Relaxed structures: Sc3TeS2

Biaxial strain was applied to Sc3TeS2 in the (0001) plane. Positive strain is tensile. Indices refer to the conventional cell of the ordered crystal (P-3m1). The atoms and the rest of the lattice relaxed, so that the only stress is the imposed one.

Sc3TeS2 (P-3m1), -0.75% biaxial strain in the (0001) plane, relaxed in r2SCAN+D3(BJ) (VASP):
{"group": "P-3m1", "cell": {"a": 3.73, "c": 22.015}, "sites": [["S", "2d", "1/3", "2/3", 0.0684], ["S", "2d", "1/3", "2/3", 0.7993], ["Sc", "2c", 0, 0, 0.1239], ["Sc", "2d", "1/3", "2/3", 0.2681], ["Sc", "2d", "1/3", "2/3", 0.5546], ["Te", "2c", 0, 0, 0.3542]]}

Sc3TeS2 (P-3m1), -0.75% biaxial strain in the (0001) plane, relaxed in rev-vdW-DF2 (VASP):
{"group": "P-3m1", "cell": {"a": 3.718, "c": 22.063}, "sites": [["S", "2d", "1/3", "2/3", 0.0675], ["S", "2d", "1/3", "2/3", 0.7999], ["Sc", "2c", 0, 0, 0.1239], ["Sc", "2d", "1/3", "2/3", 0.2672], ["Sc", "2d", "1/3", "2/3", 0.5541], ["Te", "2c", 0, 0, 0.3543]]}

Sc3TeS2 (P-3m1), -1.5% biaxial strain in the (0001) plane, relaxed in r2SCAN+D3(BJ) (VASP):
{"group": "P-3m1", "cell": {"a": 3.702, "c": 22.134}, "sites": [["S", "2d", "1/3", "2/3", 0.0679], ["S", "2d", "1/3", "2/3", 0.7996], ["Sc", "2c", 0, 0, 0.1239], ["Sc", "2d", "1/3", "2/3", 0.2679], ["Sc", "2d", "1/3", "2/3", 0.5544], ["Te", "2c", 0, 0, 0.3541]]}

Sc3TeS2 (P-3m1), -1.5% biaxial strain in the (0001) plane, relaxed in rev-vdW-DF2 (VASP):
{"group": "P-3m1", "cell": {"a": 3.69, "c": 22.182}, "sites": [["S", "2d", "1/3", "2/3", 0.067], ["S", "2d", "1/3", "2/3", 0.8002], ["Sc", "2c", 0, 0, 0.1238], ["Sc", "2d", "1/3", "2/3", 0.2671], ["Sc", "2d", "1/3", "2/3", 0.5539], ["Te", "2c", 0, 0, 0.3542]]}

Sc3TeS2 (P-3m1), -2.25% biaxial strain in the (0001) plane, relaxed in r2SCAN+D3(BJ) (VASP):
{"group": "P-3m1", "cell": {"a": 3.674, "c": 22.247}, "sites": [["S", "2d", "1/3", "2/3", 0.0674], ["S", "2d", "1/3", "2/3", 0.7998], ["Sc", "2c", 0, 0, 0.1238], ["Sc", "2d", "1/3", "2/3", 0.2677], ["Sc", "2d", "1/3", "2/3", 0.5541], ["Te", "2c", 0, 0, 0.354]]}

Sc3TeS2 (P-3m1), -2.25% biaxial strain in the (0001) plane, relaxed in rev-vdW-DF2 (VASP):
{"group": "P-3m1", "cell": {"a": 3.662, "c": 22.297}, "sites": [["S", "2d", "1/3", "2/3", 0.0665], ["S", "2d", "1/3", "2/3", 0.8005], ["Sc", "2c", 0, 0, 0.1237], ["Sc", "2d", "1/3", "2/3", 0.2669], ["Sc", "2d", "1/3", "2/3", 0.5537], ["Te", "2c", 0, 0, 0.3541]]}

Sc3TeS2 (P-3m1), -2.25% biaxial strain in the (0001) plane, other dimensions held, relaxed in r2SCAN+D3(BJ) (VASP):
{"group": "P-3m1", "cell": {"a": 3.674, "c": 21.892}, "sites": [["S", "2d", "1/3", "2/3", 0.0647], ["S", "2d", "1/3", "2/3", 0.8015], ["Sc", "2c", 0, 0, 0.1217], ["Sc", "2d", "1/3", "2/3", 0.2665], ["Sc", "2d", "1/3", "2/3", 0.5544], ["Te", "2c", 0, 0, 0.3535]]}

Sc3TeS2 (P-3m1), -2.25% biaxial strain in the (0001) plane, other dimensions held, relaxed in rev-vdW-DF2 (VASP):
{"group": "P-3m1", "cell": {"a": 3.662, "c": 21.94}, "sites": [["S", "2d", "1/3", "2/3", 0.0638], ["S", "2d", "1/3", "2/3", 0.8022], ["Sc", "2c", 0, 0, 0.1217], ["Sc", "2d", "1/3", "2/3", 0.2656], ["Sc", "2d", "1/3", "2/3", 0.554], ["Te", "2c", 0, 0, 0.3536]]}
